Relaxed structures from a DFT study of Ta(NH2)(HF) adsorbed on N-terminated ε-TaN(10-11)

They can include metastable forms and reference structures, such as a clean host or a free molecule. Learned potentials proposed many of the starting structures, and made any amorphous part.

A slab (FH3N49Ta49), relaxed in rev-vdW-DF2 with the first 56 atoms held:
102
Lattice="10.7408 0 0 0 10.4199 0 0 0 25" pbc="T T F"
N 3.712 1.023 6
N 9.083 3.628 6
N 3.712 6.233 6
N 9.083 8.838 6
Ta 5.541 0 6.553
Ta 0.17 2.605 6.553
Ta 5.541 5.21 6.553
Ta 0.17 7.815 6.553
Ta 2.224 0 6.961
N 7.594 0.559 6.961
Ta 7.594 2.605 6.961
N 2.224 3.164 6.961
Ta 2.224 5.21 6.961
N 7.594 5.769 6.961
Ta 7.594 7.815 6.961
N 2.224 8.374 6.961
Ta 9.648 0 7.369
Ta 4.277 2.605 7.369
Ta 9.648 5.21 7.369
Ta 4.277 7.815 7.369
N 0.735 1.023 7.922
N 6.106 3.628 7.922
N 0.735 6.233 7.922
N 6.106 8.838 7.922
N 5.292 1.023 8.447
N 10.662 3.628 8.447
N 5.292 6.233 8.447
N 10.662 8.838 8.447
Ta 7.12 0 9
Ta 1.75 2.605 9
Ta 7.12 5.21 9
Ta 1.75 7.815 9
Ta 3.803 0 9.408
N 9.174 0.559 9.408
Ta 9.174 2.605 9.408
N 3.803 3.164 9.408
Ta 3.803 5.21 9.408
N 9.174 5.769 9.408
Ta 9.174 7.815 9.408
N 3.803 8.374 9.408
Ta 0.486 0 9.816
Ta 5.857 2.605 9.816
Ta 0.486 5.21 9.816
Ta 5.857 7.815 9.816
N 2.315 1.023 10.369
N 7.685 3.628 10.369
N 2.315 6.233 10.369
N 7.685 8.838 10.369
N 6.872 1.023 10.894
N 1.501 3.628 10.894
N 6.872 6.233 10.894
N 1.501 8.838 10.894
Ta 8.7 0 11.447
Ta 3.33 2.605 11.447
Ta 8.7 5.21 11.447
Ta 3.33 7.815 11.447
N 5.392 3.18 11.84
Ta 0.027 7.789 11.849
N 0.015 0.55 11.855
Ta 0.014 2.593 11.856
Ta 5.385 5.215 11.855
N 0.008 5.752 11.862
N 5.384 8.374 11.855
Ta 5.396 10.415 11.864
Ta 7.448 2.598 12.257
Ta 2.058 5.214 12.266
Ta 7.44 7.809 12.272
Ta 2.07 10.415 12.271
N 3.897 1.029 12.79
N 9.269 3.623 12.791
N 3.893 6.238 12.805
N 9.285 8.818 12.789
N 8.449 0.969 13.333
N 3.025 3.626 13.321
N 8.392 6.194 13.345
N 3.056 8.829 13.353
Ta 4.899 2.664 13.879
Ta 10.333 5.184 13.946
Ta 4.974 7.842 13.936
Ta 10.373 10.395 13.923
N 6.997 3.17 14.233
N 1.656 0.575 14.343
Ta 1.511 2.59 14.302
N 1.613 5.787 14.322
Ta 1.508 7.798 14.265
N 7.021 8.396 14.337
Ta 6.919 10.409 14.3
Ta 6.902 5.257 14.424
Ta 3.759 0.081 14.596
Ta 3.702 5.251 14.608
Ta 9.097 7.831 14.595
Ta 9.097 2.534 14.65
N 0.009 3.544 15.17
N 5.314 6.256 15.185
N 0.018 8.77 15.159
N 5.422 1.059 15.309
Ta 6.579 2.595 16.065
H 4.158 3.01 16.619
N 6.951 4.577 16.689
H 7.866 4.836 17.066
H 6.232 5.151 17.141
F 4.649 2.794 17.472

A slab (FH3N49Ta49), relaxed in rev-vdW-DF2 with the first 56 atoms held:
102
Lattice="10.7408 0 0 0 10.4199 0 0 0 25" pbc="T T F"
N 3.712 1.023 6
N 9.083 3.628 6
N 3.712 6.233 6
N 9.083 8.838 6
Ta 5.541 0 6.553
Ta 0.17 2.605 6.553
Ta 5.541 5.21 6.553
Ta 0.17 7.815 6.553
Ta 2.224 0 6.961
N 7.594 0.559 6.961
Ta 7.594 2.605 6.961
N 2.224 3.164 6.961
Ta 2.224 5.21 6.961
N 7.594 5.769 6.961
Ta 7.594 7.815 6.961
N 2.224 8.374 6.961
Ta 9.648 0 7.369
Ta 4.277 2.605 7.369
Ta 9.648 5.21 7.369
Ta 4.277 7.815 7.369
N 0.735 1.023 7.922
N 6.106 3.628 7.922
N 0.735 6.233 7.922
N 6.106 8.838 7.922
N 5.292 1.023 8.447
N 10.662 3.628 8.447
N 5.292 6.233 8.447
N 10.662 8.838 8.447
Ta 7.12 0 9
Ta 1.75 2.605 9
Ta 7.12 5.21 9
Ta 1.75 7.815 9
Ta 3.803 0 9.408
N 9.174 0.559 9.408
Ta 9.174 2.605 9.408
N 3.803 3.164 9.408
Ta 3.803 5.21 9.408
N 9.174 5.769 9.408
Ta 9.174 7.815 9.408
N 3.803 8.374 9.408
Ta 0.486 0 9.816
Ta 5.857 2.605 9.816
Ta 0.486 5.21 9.816
Ta 5.857 7.815 9.816
N 2.315 1.023 10.369
N 7.685 3.628 10.369
N 2.315 6.233 10.369
N 7.685 8.838 10.369
N 6.872 1.023 10.894
N 1.501 3.628 10.894
N 6.872 6.233 10.894
N 1.501 8.838 10.894
Ta 8.7 0 11.447
Ta 3.33 2.605 11.447
Ta 8.7 5.21 11.447
Ta 3.33 7.815 11.447
N 5.391 8.387 11.838
Ta 5.386 0.001 11.85
N 0.007 0.542 11.863
Ta 0.026 2.578 11.85
N 5.384 3.163 11.852
Ta 5.397 5.204 11.861
N 0.015 5.756 11.851
Ta 0.018 7.801 11.853
Ta 2.057 0.001 12.268
Ta 7.437 2.597 12.272
Ta 2.073 5.204 12.268
Ta 7.446 7.813 12.258
N 3.894 1.025 12.802
N 9.282 3.61 12.788
N 3.904 6.243 12.792
N 9.27 8.834 12.791
N 8.385 0.98 13.348
N 8.447 6.188 13.328
N 3.027 8.829 13.334
N 3.058 3.619 13.352
Ta 4.98 2.634 13.935
Ta 10.376 5.183 13.916
Ta 4.92 7.883 13.881
Ta 10.334 10.396 13.945
N 6.987 8.37 14.237
N 1.618 0.577 14.322
Ta 1.509 2.589 14.265
N 7.022 3.188 14.331
Ta 6.905 5.196 14.299
N 1.655 5.78 14.336
Ta 1.485 7.792 14.277
Ta 6.902 0.017 14.42
Ta 3.71 0.049 14.602
Ta 9.099 2.622 14.592
Ta 3.763 5.296 14.592
Ta 9.06 7.759 14.669
N 5.315 1.046 15.17
N 0.017 3.566 15.152
N 10.733 8.752 15.16
N 5.414 6.303 15.281
H 7.946 6.411 15.748
Ta 6.631 7.74 16.231
N 6.908 9.81 16.619
H 7.796 10.007 17.092
H 6.164 10.35 17.073
F 6.57 7.087 18.021

A slab (FH3N49Ta49), relaxed in rev-vdW-DF2 with the first 56 atoms held:
102
Lattice="10.7408 0 0 0 10.4199 0 0 0 25" pbc="T T F"
N 3.712 1.023 6
N 9.083 3.628 6
N 3.712 6.233 6
N 9.083 8.838 6
Ta 5.541 0 6.553
Ta 0.17 2.605 6.553
Ta 5.541 5.21 6.553
Ta 0.17 7.815 6.553
Ta 2.224 0 6.961
N 7.594 0.559 6.961
Ta 7.594 2.605 6.961
N 2.224 3.164 6.961
Ta 2.224 5.21 6.961
N 7.594 5.769 6.961
Ta 7.594 7.815 6.961
N 2.224 8.374 6.961
Ta 9.648 0 7.369
Ta 4.277 2.605 7.369
Ta 9.648 5.21 7.369
Ta 4.277 7.815 7.369
N 0.735 1.023 7.922
N 6.106 3.628 7.922
N 0.735 6.233 7.922
N 6.106 8.838 7.922
N 5.292 1.023 8.447
N 10.662 3.628 8.447
N 5.292 6.233 8.447
N 10.662 8.838 8.447
Ta 7.12 0 9
Ta 1.75 2.605 9
Ta 7.12 5.21 9
Ta 1.75 7.815 9
Ta 3.803 0 9.408
N 9.174 0.559 9.408
Ta 9.174 2.605 9.408
N 3.803 3.164 9.408
Ta 3.803 5.21 9.408
N 9.174 5.769 9.408
Ta 9.174 7.815 9.408
N 3.803 8.374 9.408
Ta 0.486 0 9.816
Ta 5.857 2.605 9.816
Ta 0.486 5.21 9.816
Ta 5.857 7.815 9.816
N 2.315 1.023 10.369
N 7.685 3.628 10.369
N 2.315 6.233 10.369
N 7.685 8.838 10.369
N 6.872 1.023 10.894
N 1.501 3.628 10.894
N 6.872 6.233 10.894
N 1.501 8.838 10.894
Ta 8.7 0 11.447
Ta 3.33 2.605 11.447
Ta 8.7 5.21 11.447
Ta 3.33 7.815 11.447
Ta 0.029 2.578 11.85
N 5.388 8.382 11.838
Ta 5.38 10.416 11.841
N 0.01 0.539 11.869
N 5.384 3.164 11.858
Ta 5.396 5.206 11.864
N 0.013 5.764 11.852
Ta 0.012 7.806 11.858
Ta 2.059 0.001 12.271
Ta 7.446 2.607 12.265
Ta 2.068 5.207 12.268
Ta 7.438 7.811 12.271
N 3.892 1.023 12.803
N 9.29 3.612 12.788
N 3.899 6.243 12.793
N 9.259 8.836 12.803
N 8.418 1.009 13.319
N 3.05 3.618 13.348
N 8.437 6.181 13.334
N 3.028 8.828 13.338
Ta 4.97 2.647 13.936
Ta 10.371 5.176 13.921
Ta 4.918 7.885 13.893
Ta 10.327 10.39 13.954
Ta 6.852 0.051 14.252
N 1.616 0.571 14.326
Ta 1.514 2.582 14.271
N 7.026 3.188 14.328
Ta 6.907 5.194 14.29
N 1.646 5.778 14.329
Ta 1.491 7.788 14.28
N 6.978 8.422 14.293
Ta 3.723 0.04 14.607
Ta 9.101 2.614 14.597
Ta 3.755 5.279 14.583
Ta 9.069 7.738 14.659
N 5.38 1.023 15.144
N 0.016 3.557 15.16
N 10.739 8.735 15.165
N 5.387 6.291 15.333
Ta 6.643 7.546 16.225
H 8.014 9.999 16.392
F 7.479 9.499 17.12
N 6.77 6.76 18.05
H 6.12 6.084 18.455
H 7.545 6.894 18.702

A slab (FH3N49Ta49), relaxed in rev-vdW-DF2 with the first 56 atoms held:
102
Lattice="10.7408 0 0 0 10.4199 0 0 0 25" pbc="T T F"
N 3.712 1.023 6
N 9.083 3.628 6
N 3.712 6.233 6
N 9.083 8.838 6
Ta 5.541 0 6.553
Ta 0.17 2.605 6.553
Ta 5.541 5.21 6.553
Ta 0.17 7.815 6.553
Ta 2.224 0 6.961
N 7.594 0.559 6.961
Ta 7.594 2.605 6.961
N 2.224 3.164 6.961
Ta 2.224 5.21 6.961
N 7.594 5.769 6.961
Ta 7.594 7.815 6.961
N 2.224 8.374 6.961
Ta 9.648 0 7.369
Ta 4.277 2.605 7.369
Ta 9.648 5.21 7.369
Ta 4.277 7.815 7.369
N 0.735 1.023 7.922
N 6.106 3.628 7.922
N 0.735 6.233 7.922
N 6.106 8.838 7.922
N 5.292 1.023 8.447
N 10.662 3.628 8.447
N 5.292 6.233 8.447
N 10.662 8.838 8.447
Ta 7.12 0 9
Ta 1.75 2.605 9
Ta 7.12 5.21 9
Ta 1.75 7.815 9
Ta 3.803 0 9.408
N 9.174 0.559 9.408
Ta 9.174 2.605 9.408
N 3.803 3.164 9.408
Ta 3.803 5.21 9.408
N 9.174 5.769 9.408
Ta 9.174 7.815 9.408
N 3.803 8.374 9.408
Ta 0.486 0 9.816
Ta 5.857 2.605 9.816
Ta 0.486 5.21 9.816
Ta 5.857 7.815 9.816
N 2.315 1.023 10.369
N 7.685 3.628 10.369
N 2.315 6.233 10.369
N 7.685 8.838 10.369
N 6.872 1.023 10.894
N 1.501 3.628 10.894
N 6.872 6.233 10.894
N 1.501 8.838 10.894
Ta 8.7 0 11.447
Ta 3.33 2.605 11.447
Ta 8.7 5.21 11.447
Ta 3.33 7.815 11.447
N 0.019 0.563 11.837
Ta 5.397 5.184 11.849
N 5.378 8.36 11.845
Ta 5.386 10.404 11.848
Ta 0.018 2.597 11.856
N 5.384 3.147 11.86
N 0.02 5.778 11.861
Ta 0.025 7.819 11.878
Ta 7.44 2.612 12.269
Ta 2.078 5.213 12.274
Ta 7.426 7.806 12.255
Ta 2.074 10.398 12.264
N 3.902 1.012 12.803
N 9.276 3.634 12.805
N 3.916 6.218 12.788
N 9.248 8.844 12.781
N 8.405 1.014 13.339
N 8.423 6.226 13.346
N 3.028 3.587 13.354
N 3.06 8.786 13.353
Ta 10.255 0.039 13.878
Ta 4.994 2.598 13.936
Ta 10.36 5.255 13.94
Ta 4.98 7.806 13.919
N 1.59 0.519 14.224
Ta 1.488 2.581 14.345
N 7.017 3.2 14.318
Ta 6.872 5.209 14.271
N 1.665 5.841 14.325
Ta 1.531 7.832 14.331
N 6.983 8.356 14.335
Ta 6.868 10.389 14.255
Ta 9.115 2.66 14.606
Ta 3.736 5.226 14.596
Ta 9.03 7.879 14.561
Ta 3.723 10.375 14.678
N 5.431 0.974 15.127
N 0.012 3.649 15.154
N 5.377 6.174 15.166
N 0.016 8.948 15.422
Ta 1.173 0.169 16.234
H 10.442 8.711 16.384
N 3.192 0.341 16.788
H 3.596 1.23 17.102
H 3.536 10.004 17.39
F 0.31 0.007 17.94

A slab (FH3N49Ta49), relaxed in rev-vdW-DF2 with the first 56 atoms held:
102
Lattice="10.7408 0 0 0 10.4199 0 0 0 25" pbc="T T F"
N 3.712 1.023 6
N 9.083 3.628 6
N 3.712 6.233 6
N 9.083 8.838 6
Ta 5.541 0 6.553
Ta 0.17 2.605 6.553
Ta 5.541 5.21 6.553
Ta 0.17 7.815 6.553
Ta 2.224 0 6.961
N 7.594 0.559 6.961
Ta 7.594 2.605 6.961
N 2.224 3.164 6.961
Ta 2.224 5.21 6.961
N 7.594 5.769 6.961
Ta 7.594 7.815 6.961
N 2.224 8.374 6.961
Ta 9.648 0 7.369
Ta 4.277 2.605 7.369
Ta 9.648 5.21 7.369
Ta 4.277 7.815 7.369
N 0.735 1.023 7.922
N 6.106 3.628 7.922
N 0.735 6.233 7.922
N 6.106 8.838 7.922
N 5.292 1.023 8.447
N 10.662 3.628 8.447
N 5.292 6.233 8.447
N 10.662 8.838 8.447
Ta 7.12 0 9
Ta 1.75 2.605 9
Ta 7.12 5.21 9
Ta 1.75 7.815 9
Ta 3.803 0 9.408
N 9.174 0.559 9.408
Ta 9.174 2.605 9.408
N 3.803 3.164 9.408
Ta 3.803 5.21 9.408
N 9.174 5.769 9.408
Ta 9.174 7.815 9.408
N 3.803 8.374 9.408
Ta 0.486 0 9.816
Ta 5.857 2.605 9.816
Ta 0.486 5.21 9.816
Ta 5.857 7.815 9.816
N 2.315 1.023 10.369
N 7.685 3.628 10.369
N 2.315 6.233 10.369
N 7.685 8.838 10.369
N 6.872 1.023 10.894
N 1.501 3.628 10.894
N 6.872 6.233 10.894
N 1.501 8.838 10.894
Ta 8.7 0 11.447
Ta 3.33 2.605 11.447
Ta 8.7 5.21 11.447
Ta 3.33 7.815 11.447
N 5.391 3.177 11.797
N 0.008 0.561 11.854
Ta 0.011 2.602 11.85
Ta 5.385 5.21 11.858
N 0.016 5.762 11.858
Ta 0.021 7.8 11.852
N 5.384 8.369 11.868
Ta 5.392 10.409 11.862
Ta 2.065 10.405 12.248
Ta 7.446 2.588 12.285
Ta 2.083 5.223 12.273
Ta 7.438 7.822 12.267
N 3.896 1.011 12.8
N 9.287 3.626 12.813
N 3.895 6.238 12.815
N 9.27 8.834 12.789
N 3.045 3.608 13.299
N 8.422 6.221 13.335
N 8.385 0.969 13.366
N 3.047 8.806 13.367
Ta 4.976 2.622 13.817
Ta 10.331 0.022 13.914
Ta 10.382 5.202 13.947
Ta 4.985 7.805 13.944
Ta 6.881 5.218 14.247
Ta 6.787 0.044 14.325
N 1.6 0.549 14.262
N 1.642 5.8 14.329
Ta 1.485 7.81 14.265
N 6.996 8.453 14.315
N 7.019 3.178 14.404
Ta 1.664 2.559 14.451
Ta 3.608 0.099 14.638
Ta 9.181 2.619 14.617
Ta 9.092 7.853 14.592
Ta 3.689 5.112 14.705
N 5.41 6.158 15.133
N 0.065 3.558 15.198
N 10.733 8.792 15.155
N 5.3 1.095 15.379
H 6.628 3.085 15.937
Ta 4.04 2.499 16.276
N 3.635 4.548 16.845
F 6.218 3.177 16.886
H 2.701 4.694 17.251
H 4.325 5.066 17.403
